Relaxed point defects in Tb13SiMg45 (R3m)

Each is one defect in a periodic cell, named by the atoms that it adds and removes. Nearby atoms may have rearranged, and its site needn't be the most stable one. Unless it was free, the lattice is the bulk crystal's, which may come from another functional.

One interstitial H atom (HMg45SiTb13, net moment 0.6 μB), relaxed in r2SCAN with the lattice free:
60
Lattice="5.061 8.7659 0 5.061 -8.7659 0 0 23.3757 -16.5023" pbc="T T T"
Mg 5.061 26.297 -15.341
Mg 5.061 18.545 -15.123
Mg 3.408 21.408 -15.123
Mg 6.714 21.408 -15.123
Tb 1.898 24.472 -14.981
Tb 8.223 24.472 -14.981
Tb 5.061 29.949 -14.981
H 5.061 14.61 -14.48
Mg 2.416 18.927 -13.396
Mg 7.705 18.927 -13.396
Mg 5.061 23.507 -13.396
Mg 5.061 20.453 -12.475
Mg 5.061 8.766 -12.34
Tb 5.061 14.61 -12.306
Mg 5.061 17.624 -12.342
Mg 2.61 21.868 -12.342
Mg 7.511 21.868 -12.342
Mg 5.061 11.54 -11.384
Mg 2.402 16.145 -11.384
Mg 7.719 16.145 -11.384
Tb 5.061 5.25 -9.882
Tb 2.016 10.524 -9.882
Tb 8.105 10.524 -9.882
Mg 3.372 13.635 -9.588
Mg 6.749 13.635 -9.588
Mg 5.061 16.559 -9.588
Mg 5.061 8.766 -9.378
Si 5.061 2.922 -8.229
Mg 2.53 7.304 -8.241
Mg 7.591 7.304 -8.241
Mg 5.061 11.688 -8.241
Mg 5.061 14.61 -7.124
Mg 5.061 6.847 -6.858
Mg 3.399 9.725 -6.858
Mg 6.722 9.725 -6.858
Tb 5.061 0.602 -6.573
Tb 3.052 4.081 -6.573
Tb 7.069 4.081 -6.573
Mg 2.45 7.258 -5.104
Mg 7.672 7.258 -5.104
Mg 5.061 11.781 -5.104
Mg 5.061 8.766 -4.206
Mg 2.527 1.459 -4.11
Mg 7.594 1.459 -4.11
Mg 5.061 2.922 -4.051
Mg 5.061 5.847 -4.11
Mg 5.061 14.61 -4.139
Mg 5.061 -0.109 -3.11
Mg 2.436 4.437 -3.11
Mg 7.685 4.437 -3.11
Tb 3.079 7.621 -1.62
Tb 7.043 7.621 -1.62
Tb 5.061 11.054 -1.62
Mg 3.432 1.981 -1.396
Mg 6.689 1.981 -1.396
Mg 5.061 4.802 -1.396
Mg 5.061 -2.922 -1.16
Mg 5.061 -0.004 -0.009
Mg 2.527 4.385 -0.009
Mg 7.594 4.385 -0.009
